Relaxed crystal structures

MnBi (P63/mmc), relaxed in r2SCAN:
{"group": "P6_3/mmc", "cell": {"a": 4.304, "c": 6.063}, "sites": [["Mn", "2a", 0, 0, 0], ["Bi", "2c", "1/3", "2/3", 0.25]]}

MnPdGa (P63/mmc), relaxed in r2SCAN:
{"group": "P6_3/mmc", "cell": {"a": 4.326, "c": 5.53}, "sites": [["Mn", "2a", 0, 0, 0], ["Ga", "2c", "1/3", "2/3", 0.25], ["Pd", "2d", "1/3", "2/3", 0.75]]}

MnRhSn (P63/mmc), relaxed in r2SCAN:
{"group": "P6_3/mmc", "cell": {"a": 4.521, "c": 5.63}, "sites": [["Mn", "2a", 0, 0, 0], ["Sn", "2c", "1/3", "2/3", 0.25], ["Rh", "2d", "1/3", "2/3", 0.75]]}

MnRhGa (P63/mmc), relaxed in r2SCAN:
{"group": "P6_3/mmc", "cell": {"a": 4.286, "c": 5.347}, "sites": [["Mn", "2a", 0, 0, 0], ["Ga", "2c", "1/3", "2/3", 0.25], ["Rh", "2d", "1/3", "2/3", 0.75]]}

Mn4PbBi3 (P63/mmc), relaxed in r2SCAN:
{"group": "P6_3/mmc", "cell": {"a": 8.544, "c": 6.077}, "sites": [["Mn", "2a", 0, 0, 0], ["Mn", "6g", 0.5, 0, 0], ["Bi", "6h", 0.1674, 0.3348, 0.25], ["Pb", "2d", "1/3", "2/3", 0.75]]}

MnNiIn (P63/mmc), relaxed in r2SCAN:
{"group": "P6_3/mmc", "cell": {"a": 4.394, "c": 5.505}, "sites": [["Mn", "2a", 0, 0, 0], ["In", "2c", "1/3", "2/3", 0.25], ["Ni", "2d", "1/3", "2/3", 0.75]]}

Mn4NiBi4 (P63/mmc), relaxed in r2SCAN:
{"group": "P6_3/mmc", "cell": {"a": 8.74, "c": 5.989}, "sites": [["Mn", "2a", 0, 0, 0], ["Mn", "6g", 0.5, 0, 0], ["Bi", "6h", 0.1607, 0.3214, 0.25], ["Bi", "2d", "1/3", "2/3", 0.75], ["Ni", "2c", "1/3", "2/3", 0.25]]}
